Relaxed surfaces of HfZr3N2 (Amm2)

Miller indices refer to the conventional cell with roughly a = 3.3 Å, b = 7.6 Å, c = 7.6 Å. A slab's termination, or an adsorbate's site, needn't be the most stable one. Unless it was free, the lattice is the bulk crystal's, which may come from another functional.

A (001) slab (4 Hf, 8 N and 12 Zr atoms), relaxed in r2SCAN with the first 10 atoms held:
24
Lattice="3.2897 0 0 0 7.6599 0 0 0 29.4828" pbc="T T F"
N 0 0 12.827
Zr 1.645 1.56 12.846
Zr 1.645 6.1 12.846
N 1.645 3.83 12.882
Hf 0 3.83 14.39
Zr 0 0 15.093
Zr 1.645 2.27 16.642
N 0 3.83 16.623
Zr 1.645 5.39 16.642
N 1.645 0 16.679
Zr 0 0 7.66
Zr 1.645 2.298 9.035
N 0 3.83 9.008
Zr 1.645 5.362 9.035
N 1.645 0 9.096
Hf 0 0 10.604
Zr 0 3.83 11.314
Hf 0 0 18.173
Zr 0 3.83 18.871
N 0 0 20.453
Zr 1.645 1.527 20.45
N 1.645 3.83 20.462
Zr 1.645 6.133 20.45
Hf 0 3.83 21.814

A (001) slab (8 Hf, 16 N and 24 Zr atoms), relaxed in r2SCAN with the first 22 atoms held:
48
Lattice="3.2897 0 0 0 15.3199 0 0 0 30.1863" pbc="T T F"
N 0 0 12.827
Zr 1.645 1.56 12.846
Zr 1.645 6.1 12.846
N 0 7.66 12.827
Zr 1.645 9.22 12.846
Zr 1.645 13.76 12.846
N 1.645 3.83 12.882
N 1.645 11.49 12.882
Hf 0 3.83 14.39
Hf 0 11.49 14.39
Zr 0 0 15.093
Zr 0 7.66 15.093
Zr 1.645 2.27 16.642
N 0 3.83 16.623
Zr 1.645 5.39 16.642
Zr 1.645 9.93 16.642
N 0 11.49 16.623
Zr 1.645 13.05 16.642
N 1.645 0 16.679
N 1.645 7.66 16.679
Hf 0 0 18.186
Hf 0 7.66 18.186
Zr 0 0 7.656
N 0 3.988 8.936
N 0 11.332 8.936
Zr 1.645 2.372 9.003
Zr 1.645 12.948 9.003
N 1.645 0 9.071
Zr 1.645 5.465 9.14
Zr 1.645 9.855 9.14
N 1.645 7.66 9.22
Hf 0 0 10.584
Hf 0 7.66 10.598
Zr 0 3.851 11.292
Zr 0 11.468 11.292
Zr 0 3.789 18.891
Zr 0 11.531 18.891
Zr 1.645 6.099 20.344
N 0 7.66 20.344
Zr 1.645 9.221 20.344
N 0 0 20.519
Zr 1.645 1.534 20.52
N 1.645 3.846 20.532
N 1.645 11.473 20.532
Zr 1.645 13.786 20.52
Hf 0 3.979 21.88
Hf 0 11.341 21.88
Zr 0 7.66 22.449

A (010) slab (4 Hf, 8 N and 12 Zr atoms), relaxed in r2SCAN:
24
Lattice="3.2897 0 0 0 7.5932 0 0 0 29.6094" pbc="T T F"
Zr 1.645 3.778 7.666
N 1.645 0.051 8.998
Zr 0 6.082 9.011
Hf 0 1.524 9.067
N 0 3.791 9.09
Zr 1.645 3.817 10.636
Zr 1.645 7.571 11.337
Zr 0 2.238 12.888
N 1.645 3.822 12.896
Hf 0 5.334 12.91
N 0 7.561 12.878
Zr 1.645 7.585 14.441
Zr 1.645 3.788 15.168
N 1.645 0.025 16.713
Hf 0 1.537 16.7
N 0 3.765 16.732
Zr 0 6.034 16.721
Zr 1.645 3.774 18.272
Zr 1.645 0.02 18.973
Hf 0 5.32 20.542
N 0 7.588 20.52
Zr 0 2.286 20.598
N 1.645 3.847 20.611
Zr 1.645 7.574 21.944

A (102) slab (5 Hf, 10 N and 15 Zr atoms), relaxed in r2SCAN with the first 12 atoms held:
30
Lattice="6.317 0 0 -1.6728 6.0915 0 0 0 26.4074" pbc="T T F"
N 4.591 1.316 11.449
Hf 1.536 3.645 12.472
Zr 2.8 0.72 12.704
Zr 4.692 3.2 12.704
N -0.227 4.989 12.728
Zr 5.953 0.277 12.933
N 2.878 2.622 13.935
Hf -0.178 4.951 14.959
N 6.05 0.204 15.215
Zr 1.087 2.026 15.191
Zr 2.979 4.507 15.191
Zr 4.24 1.583 15.419
Hf 4.961 1.034 7.638
N 3.248 2.34 7.596
Zr 1.824 0.638 7.823
Zr 4.512 4.164 7.823
Zr 1.438 3.72 8.011
N 6.311 0.004 8.958
Hf 3.263 2.328 10.005
Zr 0.103 1.896 10.206
N 1.469 3.696 10.237
Zr 2.844 5.49 10.206
Zr -0.326 5.065 10.431
N 1.14 3.947 16.442
Hf 6.055 0.2 17.47
Zr -0.648 3.328 17.634
Zr 1.264 5.835 17.634
N 4.29 1.546 17.819
Zr 2.542 2.878 17.785
N -0.523 5.215 18.474
